Relaxed structures: MgNb2S4

Films of MgNb2S4 with (001) faces were cut to different thicknesses. Each has the bulk's composition, and bare surfaces. Indices refer to the conventional cell of the ordered crystal (Pnnm). The in-plane lattice was held at the bulk's, and all atoms relaxed.

MgNb2S4 (Pnnm), relaxed in r2SCAN+rVV10:
{"group": "Pnnm", "cell": {"a": 5.784, "b": 12.832, "c": 3.375}, "sites": [["Mg", "2a", 0, 0, 0], ["Nb", "4g", 0.007, 0.2517, 0], ["S", "4g", 0.1711, 0.3723, 0.5], ["S", "4g", 0.1741, 0.1269, 0.5]]}

The (001) surface of MgNb2S4 (Pnnm), 5.0 Å film, relaxed in r2SCAN:
21
Lattice="5.8024 0 0 0 12.8969 0 0 0 16.3466" pbc="T T F"
S 1.152 4.962 6.028
S 4.65 7.935 6.028
S 0.712 1.587 6.333
S 5.09 11.31 6.333
Mg 2.901 6.448 6.613
Nb 2.401 3.144 6.801
Nb 3.401 9.753 6.801
Mg 0 0 8.173
S 3.773 1.595 8.173
Nb 0.129 3.135 8.173
S 4.028 4.823 8.173
S 1.775 8.074 8.173
Nb 5.673 9.762 8.173
S 2.03 11.302 8.173
Nb 2.401 3.144 9.545
Nb 3.401 9.753 9.545
Mg 2.901 6.448 9.733
S 0.712 1.587 10.013
S 5.09 11.31 10.013
S 1.152 4.962 10.319
S 4.65 7.935 10.319

The (001) surface of MgNb2S4 (Pnnm), 5.0 Å film, relaxed in PBEsol:
21
Lattice="5.7385 0 0 0 12.8623 0 0 0 16.3466" pbc="T T F"
S 1.064 4.901 6.226
S 4.675 7.961 6.226
S 0.736 1.63 6.351
S 5.002 11.232 6.351
Mg 2.869 6.431 6.621
Nb 2.503 3.103 6.852
Nb 3.235 9.759 6.852
Mg 0 0 8.173
S 3.791 1.529 8.173
Nb 0.171 3.208 8.173
S 3.967 4.801 8.173
S 1.772 8.061 8.173
Nb 5.568 9.654 8.173
S 1.947 11.334 8.173
Nb 2.503 3.103 9.495
Nb 3.235 9.759 9.495
Mg 2.869 6.431 9.726
S 0.736 1.63 9.995
S 5.002 11.232 9.995
S 1.064 4.901 10.121
S 4.675 7.961 10.121

The (001) surface of MgNb2S4 (Pnnm), 5.0 Å film, relaxed in r2SCAN+rVV10:
21
Lattice="5.7832 0 0 0 12.8301 0 0 0 16.3466" pbc="T T F"
S 1.127 4.932 6.062
S 4.656 7.898 6.062
S 0.732 1.568 6.332
S 5.051 11.262 6.332
Mg 2.892 6.415 6.615
Nb 2.418 3.119 6.801
Nb 3.365 9.711 6.801
Mg 0 0 8.173
S 3.781 1.575 8.173
Nb 0.154 3.132 8.173
S 4.014 4.798 8.173
S 1.769 8.032 8.173
Nb 5.629 9.698 8.173
S 2.002 11.255 8.173
Nb 2.418 3.119 9.546
Nb 3.365 9.711 9.546
Mg 2.892 6.415 9.732
S 0.732 1.568 10.014
S 5.051 11.262 10.014
S 1.127 4.932 10.285
S 4.656 7.898 10.285

The (001) surface of MgNb2S4 (Pnnm), 6.7 Å film, relaxed in r2SCAN:
28
Lattice="5.8024 0 0 0 12.8969 0 0 0 18.0198" pbc="T T F"
S 1.22 4.833 6.215
S 4.582 8.064 6.215
S 1.087 1.631 6.356
S 4.715 11.266 6.356
Nb 2.838 3.167 6.821
Mg 2.901 6.448 6.788
Nb 2.964 9.73 6.821
Mg 0 0 7.788
Nb 0.112 3.246 8.079
Nb 5.691 9.651 8.079
S 4.035 4.825 8.231
S 1.768 8.072 8.231
S 4.017 1.624 8.283
S 1.785 11.273 8.283
S 1.116 4.824 9.737
S 4.687 8.072 9.737
S 1.134 1.624 9.789
S 4.669 11.273 9.789
Nb 3.013 3.202 9.941
Nb 2.789 9.695 9.941
Mg 2.901 6.448 10.232
Mg 0 0 11.232
Nb 5.739 3.282 11.199
Nb 0.063 9.615 11.199
S 3.988 4.818 11.664
S 1.814 8.079 11.664
S 4.121 1.616 11.804
S 1.681 11.281 11.804

The (001) surface of MgNb2S4 (Pnnm), 6.7 Å film, relaxed in PBEsol:
28
Lattice="5.7385 0 0 0 12.8623 0 0 0 18.0198" pbc="T T F"
S 1.151 4.823 6.284
S 4.588 8.039 6.284
S 1.05 1.678 6.378
S 4.688 11.185 6.378
Nb 2.821 3.189 6.815
Mg 2.869 6.431 6.806
Nb 2.917 9.673 6.815
Mg 0 0 7.794
Nb 0.105 3.248 8.101
Nb 5.633 9.614 8.101
S 3.948 1.63 8.26
S 3.971 4.803 8.265
S 1.768 8.059 8.265
S 1.79 11.233 8.26
S 1.102 1.628 9.755
S 1.079 4.802 9.76
S 4.659 8.061 9.76
S 4.637 11.235 9.755
Nb 2.974 3.183 9.918
Nb 2.764 9.679 9.918
Mg 2.869 6.431 10.226
Mg 0 0 11.213
Nb 5.691 3.242 11.205
Nb 0.048 9.621 11.205
S 3.919 4.754 11.642
S 1.819 8.109 11.642
S 4.02 1.608 11.735
S 1.719 11.254 11.735

The (001) surface of MgNb2S4 (Pnnm), 6.7 Å film, relaxed in r2SCAN+rVV10:
28
Lattice="5.7832 0 0 0 12.8301 0 0 0 18.0198" pbc="T T F"
S 1.194 4.811 6.219
S 4.589 8.019 6.219
S 1.07 1.612 6.358
S 4.713 11.218 6.358
Nb 2.818 3.148 6.821
Mg 2.892 6.415 6.766
Nb 2.965 9.682 6.821
Mg 0 0 7.819
Nb 0.095 3.226 8.08
Nb 5.688 9.604 8.08
S 4.008 4.807 8.232
S 1.775 8.023 8.232
S 3.981 1.605 8.289
S 1.802 11.225 8.289
S 1.089 4.81 9.731
S 4.694 8.02 9.731
S 1.116 1.608 9.788
S 4.667 11.222 9.788
Nb 2.987 3.189 9.94
Nb 2.796 9.641 9.94
Mg 2.892 6.415 10.201
Nb 5.71 3.267 11.199
Nb 0.073 9.563 11.199
Mg 0 0 11.254
S 3.962 4.803 11.661
S 1.821 8.027 11.661
S 4.085 1.604 11.801
S 1.698 11.226 11.801

The (001) surface of MgNb2S4 (Pnnm), 8.4 Å film, relaxed in r2SCAN:
35
Lattice="5.8024 0 0 0 12.8969 0 0 0 19.6931" pbc="T T F"
S 1.174 4.841 6.161
S 4.628 8.056 6.161
S 1.011 1.615 6.389
S 4.792 11.282 6.389
Mg 2.901 6.448 6.616
Nb 2.767 3.151 6.757
Nb 3.036 9.746 6.757
Mg 0 0 7.986
Nb 0.056 3.245 8.069
Nb 5.746 9.652 8.069
S 3.952 1.627 8.221
S 3.997 4.842 8.157
S 1.805 8.055 8.157
S 1.85 11.27 8.221
S 0.985 1.699 9.847
Nb 2.999 3.213 9.847
S 1.023 4.76 9.847
Mg 2.901 6.448 9.847
S 4.78 8.137 9.847
Nb 2.803 9.684 9.847
S 4.817 11.198 9.847
S 3.952 1.627 11.472
S 3.997 4.842 11.536
S 1.805 8.055 11.536
S 1.85 11.27 11.472
Nb 0.056 3.245 11.624
Nb 5.746 9.652 11.624
Mg 0 0 11.707
Nb 2.767 3.151 12.936
Nb 3.036 9.746 12.936
Mg 2.901 6.448 13.077
S 1.011 1.615 13.305
S 4.792 11.282 13.305
S 1.174 4.841 13.532
S 4.628 8.056 13.532

The (001) surface of MgNb2S4 (Pnnm), 8.4 Å film, relaxed in PBEsol:
35
Lattice="5.7385 0 0 0 12.8623 0 0 0 19.6931" pbc="T T F"
S 1.128 4.795 6.266
S 4.611 8.068 6.266
S 1.015 1.659 6.44
S 4.723 11.204 6.44
Mg 2.869 6.431 6.65
Nb 2.81 3.164 6.756
Nb 2.929 9.698 6.756
Mg 0 0 7.991
Nb 0.061 3.238 8.117
Nb 5.678 9.624 8.117
S 3.899 1.622 8.238
S 3.96 4.826 8.182
S 1.778 8.036 8.182
S 1.84 11.24 8.238
S 0.99 1.69 9.847
Nb 2.961 3.209 9.847
S 1.008 4.747 9.847
Mg 2.869 6.431 9.847
S 4.73 8.116 9.847
Nb 2.777 9.653 9.847
S 4.749 11.172 9.847
S 3.899 1.622 11.455
S 3.96 4.826 11.511
S 1.778 8.036 11.511
S 1.84 11.24 11.455
Nb 0.061 3.238 11.576
Nb 5.678 9.624 11.576
Mg 0 0 11.702
Nb 2.81 3.164 12.937
Nb 2.929 9.698 12.937
Mg 2.869 6.431 13.044
S 1.015 1.659 13.254
S 4.723 11.204 13.254
S 1.128 4.795 13.427
S 4.611 8.068 13.427

The (001) surface of MgNb2S4 (Pnnm), 8.4 Å film, relaxed in r2SCAN+rVV10:
35
Lattice="5.7832 0 0 0 12.8301 0 0 0 19.6931" pbc="T T F"
S 1.155 4.817 6.177
S 4.628 8.013 6.177
S 1.003 1.6 6.388
S 4.78 11.23 6.388
Mg 2.892 6.415 6.617
Nb 2.761 3.132 6.758
Nb 3.022 9.698 6.758
Mg 0 0 7.995
Nb 0.049 3.222 8.074
Nb 5.734 9.608 8.074
S 3.924 1.603 8.226
S 3.982 4.821 8.163
S 1.802 8.009 8.163
S 1.859 11.227 8.226
S 0.978 1.677 9.847
Nb 2.981 3.194 9.847
S 1.009 4.741 9.847
Mg 2.892 6.415 9.847
S 4.775 8.089 9.847
Nb 2.802 9.636 9.847
S 4.805 11.153 9.847
S 3.924 1.603 11.467
S 3.982 4.821 11.531
S 1.802 8.009 11.531
S 1.859 11.227 11.467
Nb 0.049 3.222 11.619
Nb 5.734 9.608 11.619
Mg 0 0 11.699
Nb 2.761 3.132 12.935
Nb 3.022 9.698 12.935
Mg 2.892 6.415 13.076
S 1.003 1.6 13.305
S 4.78 11.23 13.305
S 1.155 4.817 13.517
S 4.628 8.013 13.517
